Relaxed point defects in Al2CS (I-42d)

Each is one defect in a periodic cell, named by the atoms that it adds and removes. Nearby atoms may have rearranged, and its site needn't be the most stable one. Unless it was free, the lattice is the bulk crystal's, which may come from another functional.

P in place of one S atom (Al32C16PS15, charge +3), relaxed in HSE06:
64
Lattice="-10.0302 0 0 0 -10.0302 0 -5.0151 -5.0151 9.6797" pbc="T T T"
S -7.525 -7.518 0.031
C -5.016 -4.988 0.031
S -7.559 -2.451 0.049
C -10.032 -4.944 0.115
Al -4.236 -8.703 1.118
Al -0.984 -1.17 1.105
Al -9.141 -8.792 1.222
Al -5.925 -6.223 1.234
Al -4.14 -3.729 1.214
Al -5.909 -1.235 1.234
Al -0.874 -6.296 1.251
Al -9.117 -3.677 1.282
S -2.665 -9.953 2.211
C -5.05 -7.494 2.418
S -2.534 -5.046 2.416
C -5.005 -2.491 2.433
S -7.559 -10.036 2.503
C -10.035 -7.583 2.461
S -7.56 -4.972 2.477
C -10.173 -2.297 2.575
Al -3.786 -11.514 3.539
Al -11.394 -8.504 3.52
Al -6.262 -8.392 3.643
Al -3.755 -6.7 3.632
Al -11.3 -3.605 3.609
Al -8.55 -11.755 3.708
Al -8.795 -6.672 3.658
Al -6.184 -3.422 3.656
P -10.801 -11.184 4.071
C -12.323 -12.291 4.714
C -12.514 -7.592 4.828
S -4.909 -4.987 4.837
S -5.001 -10.01 4.851
C -7.487 -7.478 4.862
S -10.011 -5.019 4.861
C -7.389 -2.574 4.92
Al -11.652 -6.307 6.02
Al -6.58 -11.267 6.079
Al -3.384 -8.794 6.061
Al -6.58 -6.209 6.07
Al -8.368 -3.769 6.084
Al -3.365 -3.737 6.068
Al -8.208 -8.607 6.228
Al -11.7 -11.397 6.412
S -10.033 -7.544 7.24
C -12.522 -5.012 7.212
S -9.986 -12.553 7.326
S -4.926 -12.479 7.263
C -12.538 -9.98 7.346
C -7.494 -10.029 7.286
S -4.995 -7.523 7.264
C -7.505 -5.009 7.288
Al -13.803 -5.875 8.438
Al -11.315 -14.177 8.47
Al -6.257 -14.121 8.468
Al -8.762 -10.871 8.517
Al -11.273 -9.096 8.537
Al -6.245 -9.119 8.515
Al -8.794 -5.871 8.474
Al -13.778 -10.864 8.588
C -15.031 -15.017 9.657
S -7.509 -12.497 9.67
S -7.541 -7.521 9.663
C -10.086 -5.019 9.661

P in place of one S atom (Al32C16PS15, charge +2, atomic moments summing to 0.6 μB), loosely relaxed in HSE06:
64
Lattice="-10.0302 0 0 0 -10.0302 0 -5.0151 -5.0151 9.6797" pbc="T T T"
C -9.985 -5.005 0.034
C -10.022 -0.002 0.001
Al -9.167 -8.777 1.22
Al -4.111 -8.775 1.201
Al -5.913 -6.269 1.175
Al -0.885 -6.26 1.221
Al -9.097 -3.754 1.233
Al -4.146 -3.762 1.2
Al -5.888 -1.271 1.218
Al -0.874 -1.233 1.218
S -7.542 -10.026 2.442
S -2.49 -10.028 2.433
C -10.032 -7.513 2.427
C -5.029 -7.521 2.363
S -7.508 -5.019 2.435
S -2.502 -4.987 2.398
C -10.02 -2.48 2.443
C -5.008 -2.512 2.423
Al -8.634 -11.762 3.544
Al -3.75 -11.656 3.617
Al -6.233 -8.412 3.59
Al -11.391 -8.293 3.604
Al -8.77 -6.65 3.636
Al -3.836 -6.581 3.569
Al -11.266 -3.4 3.642
Al -6.238 -3.41 3.635
S -5.02 -10.046 4.813
C -7.451 -7.501 4.818
C -2.646 -7.45 4.792
S -10.026 -5.038 4.849
S -5.022 -4.99 4.839
C -12.531 -2.518 4.834
C -7.502 -2.528 4.859
P -10.275 -9.524 5.322
Al -3.461 -8.744 6.002
Al -11.745 -6.241 5.965
Al -3.381 -3.787 6.042
Al -11.74 -11.36 6.13
Al -6.578 -11.331 6.059
Al -8.083 -8.826 6.062
Al -6.601 -6.24 6.06
Al -8.428 -3.764 6.053
S -10.193 -7.94 6.841
S -4.986 -12.57 7.255
S -10.029 -12.532 7.267
C -7.406 -10.092 7.31
C -12.624 -10.014 7.261
S -5.018 -7.511 7.278
C -12.524 -5.03 7.259
C -7.507 -4.999 7.258
Al -11.264 -14.182 8.449
Al -6.234 -14.142 8.474
Al -13.814 -10.992 8.507
Al -8.754 -10.908 8.469
Al -11.342 -9.198 8.502
Al -6.203 -9.146 8.498
Al -13.783 -5.895 8.474
Al -8.619 -5.777 8.6
S -12.536 -12.568 9.674
S -7.506 -12.536 9.676
C -10.03 -10.029 9.658
S -12.511 -7.512 9.669
S -7.525 -7.533 9.667
C -10.027 -5.042 9.674

P in place of one S atom (Al32C16PS15, charge +1, atomic moments summing to 1.1 μB), loosely relaxed in HSE06:
64
Lattice="-10.0302 0 0 0 -10.0302 0 -5.0151 -5.0151 9.6797" pbc="T T T"
C -10.015 -4.996 0.001
C -10.027 -0.002 0.002
C -5.017 -0.005 0.001
Al -9.145 -8.774 1.205
Al -4.128 -8.773 1.195
Al -5.897 -6.269 1.196
Al -0.89 -6.266 1.194
Al -4.128 -3.759 1.197
Al -9.108 -3.746 1.202
Al -5.897 -1.258 1.208
Al -0.894 -1.247 1.204
S -7.53 -10.035 2.421
S -2.514 -10.026 2.403
C -10.026 -7.51 2.403
C -5.011 -7.518 2.404
S -7.516 -5.013 2.411
S -2.507 -5.014 2.399
C -10.04 -2.507 2.423
C -5.013 -2.514 2.41
Al -8.723 -11.709 3.646
Al -3.768 -11.638 3.603
Al -11.321 -8.363 3.621
Al -6.258 -8.422 3.6
Al -8.779 -6.622 3.612
Al -3.769 -6.627 3.615
Al -11.288 -3.42 3.622
Al -6.25 -3.405 3.624
P -10.064 -10.025 4.784
S -5.012 -10.03 4.83
C -7.509 -7.515 4.81
C -2.535 -7.489 4.839
S -10.026 -5.015 4.837
S -5.015 -5.019 4.832
C -2.527 -2.526 4.816
C -7.482 -2.544 4.856
Al -6.618 -11.295 6.047
Al -3.398 -8.763 6.029
Al -11.661 -6.258 6.043
Al -11.695 -11.337 6.089
Al -8.356 -8.761 6.078
Al -6.631 -6.268 6.068
Al -8.395 -3.775 6.055
Al -3.402 -3.775 6.071
S -10.029 -7.528 7.237
S -10.026 -12.545 7.253
S -4.999 -12.534 7.265
C -12.536 -10.008 7.256
C -7.504 -10.046 7.264
S -5.019 -7.526 7.253
C -12.534 -5.015 7.266
C -7.52 -5.025 7.269
Al -11.282 -14.167 8.472
Al -6.267 -14.164 8.476
Al -13.778 -10.931 8.48
Al -8.773 -10.921 8.471
Al -11.272 -9.132 8.474
Al -6.26 -9.13 8.472
Al -13.795 -5.896 8.468
Al -8.777 -5.905 8.474
S -12.531 -12.536 9.673
S -7.515 -12.538 9.668
C -10.025 -10.03 9.671
S -12.535 -7.514 9.67
S -7.521 -7.527 9.672

P in place of one S atom (Al32C16PS15, atomic moments summing to 0.5 μB), loosely relaxed in HSE06:
64
Lattice="-10.0302 0 0 0 -10.0302 0 -5.0151 -5.0151 9.6797" pbc="T T T"
C -10.027 -10.033 0.011
C -5.02 -0.006 -0.001
Al -9.147 -8.775 1.217
Al -4.128 -8.775 1.197
Al -5.894 -6.268 1.192
Al -0.878 -6.265 1.198
Al -4.13 -3.759 1.193
Al -9.121 -3.747 1.207
Al -5.901 -1.257 1.209
Al -0.892 -1.248 1.217
S -7.528 -10.035 2.432
S -2.52 -10.027 2.41
C -10.026 -7.51 2.413
C -5.009 -7.517 2.403
S -7.518 -5.011 2.406
S -2.505 -5.016 2.396
C -10.037 -2.507 2.433
C -5.018 -2.516 2.408
Al -3.767 -11.663 3.614
Al -11.3 -8.375 3.641
Al -6.258 -8.397 3.615
Al -8.766 -6.638 3.625
Al -3.768 -6.624 3.615
Al -11.298 -3.407 3.631
Al -6.255 -3.407 3.624
Al -8.748 -11.697 3.668
P -10.063 -10.013 4.841
S -5.011 -10.032 4.826
C -7.49 -7.498 4.826
C -2.534 -7.488 4.839
S -10.026 -5.016 4.838
S -5.017 -5.017 4.833
C -2.545 -2.547 4.827
C -7.485 -2.543 4.859
Al -11.682 -11.323 6.015
Al -8.365 -8.779 6.01
Al -3.392 -8.767 6.03
Al -11.661 -6.258 6.049
Al -6.626 -6.262 6.049
Al -3.408 -3.783 6.049
Al -6.622 -11.291 6.052
Al -8.396 -3.776 6.062
C -12.532 -10.021 7.246
S -10.026 -7.523 7.237
S -10.03 -12.549 7.252
S -5.005 -12.539 7.269
C -7.503 -10.032 7.258
S -5.01 -7.521 7.256
C -12.542 -5.015 7.268
C -7.513 -5.025 7.273
Al -11.281 -14.164 8.465
Al -6.266 -14.163 8.48
Al -13.778 -10.925 8.468
Al -8.773 -10.915 8.451
Al -11.268 -9.138 8.452
Al -6.257 -9.135 8.463
Al -13.795 -5.898 8.473
Al -8.779 -5.908 8.467
S -12.534 -12.537 9.674
S -7.516 -12.535 9.67
C -15.028 -10.01 9.678
C -10.025 -10.03 9.664
S -12.535 -7.52 9.671
S -7.518 -7.524 9.674
